Relaxed surfaces of SrCa3O4 (R-3m)

Miller indices refer to the conventional cell with roughly a = 3.5 Å, c = 34.0 Å. A slab's termination, or an adsorbate's site, needn't be the most stable one. Unless it was free, the lattice is the bulk crystal's, which may come from another functional.

A (01-18) slab (15 Ca, 20 O and 5 Sr atoms), relaxed in r2SCAN:
40
Lattice="3.4529 0 0 0 13.835 0 0 0 25.3249" pbc="T T F"
Sr 1.726 5.268 7.633
O 0 3.386 7.719
Ca 1.726 1.661 7.799
O 0 7.085 7.843
Ca 1.726 8.753 7.901
O 0 10.433 7.926
Ca 1.726 12.109 7.893
O 0 13.801 7.872
O 1.726 1.655 10.143
Sr 0 3.517 10.167
O 1.726 5.341 10.185
Ca 0 7.008 10.223
O 1.726 8.715 10.247
O 1.726 12.099 10.244
Ca 0 13.798 10.213
Ca 0 10.407 10.268
O 0 6.989 12.649
O 0 13.76 12.625
Sr 1.726 1.77 12.662
O 0 3.616 12.7
Ca 1.726 5.299 12.667
Ca 1.726 8.688 12.662
O 0 10.386 12.676
Ca 1.726 12.076 12.658
Ca 0 3.578 15.112
O 1.726 5.276 15.081
Ca 0 6.968 15.057
O 1.726 8.661 15.078
Ca 0 10.367 15.102
O 1.726 12.034 15.14
Sr 0 0.023 15.158
O 1.726 1.885 15.181
Ca 1.726 5.267 17.432
O 0 6.943 17.399
Ca 1.726 8.623 17.424
Ca 1.726 1.88 17.526
O 0 3.574 17.453
O 0 10.29 17.482
O 0 0.155 17.606
Sr 1.726 12.107 17.692

A (0 1 -1 11) slab (30 Ca, 40 O and 10 Sr atoms), relaxed in r2SCAN:
80
Lattice="6.9058 0 0 1.7265 15.7493 0 0 0 26.1331" pbc="T T F"
Sr 6.905 0.638 7.521
O 1.595 2.112 8.102
O 5.311 2.112 8.103
Ca 3.453 3.467 8.337
Ca 6.906 3.711 8.469
O 1.744 5.257 8.728
O 5.162 5.257 8.728
Ca 3.453 6.809 8.942
Ca 6.906 6.864 8.954
O 1.723 8.505 9.188
O 5.181 8.503 9.187
Ca 3.453 10.127 9.347
Ca 6.906 10.141 9.349
O 1.725 11.847 9.503
O 5.179 11.832 9.504
Sr 3.483 13.664 9.721
Sr 6.876 13.667 9.722
O 1.726 15.472 9.772
O 5.179 15.42 10.2
Ca 1.771 1.393 10.322
Ca 5.135 1.394 10.322
O 3.453 3.07 10.676
O 6.906 3.119 10.746
Ca 1.739 4.748 11.014
Ca 5.166 4.748 11.014
O 3.452 6.439 11.301
O 6.906 6.45 11.265
Ca 1.728 8.095 11.495
Ca 5.178 8.096 11.495
O 3.456 9.778 11.668
O 6.903 9.777 11.672
Sr 1.727 11.594 11.954
Sr 5.178 11.597 11.963
O 3.434 13.412 12.195
O 6.924 13.412 12.194
Ca 1.726 15.075 12.499
Ca 5.179 15.082 12.484
O 1.699 0.984 12.743
O 5.207 0.984 12.743
Ca 3.453 2.668 13.078
Ca 6.906 2.672 13.055
O 1.754 4.356 13.39
O 5.152 4.356 13.391
Ca 3.453 6.015 13.634
Ca 6.906 6.007 13.65
O 1.745 7.678 13.938
O 5.161 7.677 13.939
Sr 3.452 9.496 14.179
Sr 6.907 9.492 14.17
O 1.724 11.312 14.465
O 5.183 11.312 14.461
Ca 3.451 12.995 14.638
Ca 6.907 12.994 14.638
O 1.727 14.65 14.832
O 5.179 14.639 14.868
Ca 1.713 0.592 15.119
Ca 5.192 0.592 15.119
O 3.453 2.221 15.387
O 6.906 2.27 15.457
Ca 1.682 3.947 15.811
Ca 5.224 3.946 15.811
O 6.906 5.67 15.933
O 3.453 5.617 16.361
Sr 1.697 7.425 16.412
Sr 5.209 7.423 16.411
O 3.455 9.243 16.63
O 6.906 9.257 16.629
Ca 5.179 10.949 16.784
Ca 1.726 10.963 16.786
O 3.456 12.584 16.945
O 6.904 12.586 16.946
Ca 5.18 14.226 17.179
Ca 1.726 14.281 17.192
O 1.709 0.083 17.405
O 5.197 0.083 17.405
Ca 3.453 1.629 17.664
Ca 6.906 1.873 17.796
O 1.858 3.228 18.031
O 5.048 3.228 18.031
Sr 3.453 4.702 18.612
